Relaxed crystal structures

V6AlSn (Pm-3), relaxed in r2SCAN:
{"group": "Pm-3", "cell": {"a": 4.94}, "sites": [["V", "6f", 0.2429, 0, 0.5], ["Al", "1a", 0, 0, 0], ["Sn", "1b", 0.5, 0.5, 0.5]]}

Mn2FeAl4 (C2/m), relaxed in r2SCAN:
{"group": "C2/m", "cell": {"a": 8.417, "b": 3.729, "c": 6.212, "beta": 99.8}, "sites": [["Fe", "2a", 0, 0, 0], ["Mn", "4i", 0.4264, 0, 0.2827], ["Al", "4i", 0.2893, 0, 0.8641], ["Al", "4i", 0.1369, 0, 0.4232]]}
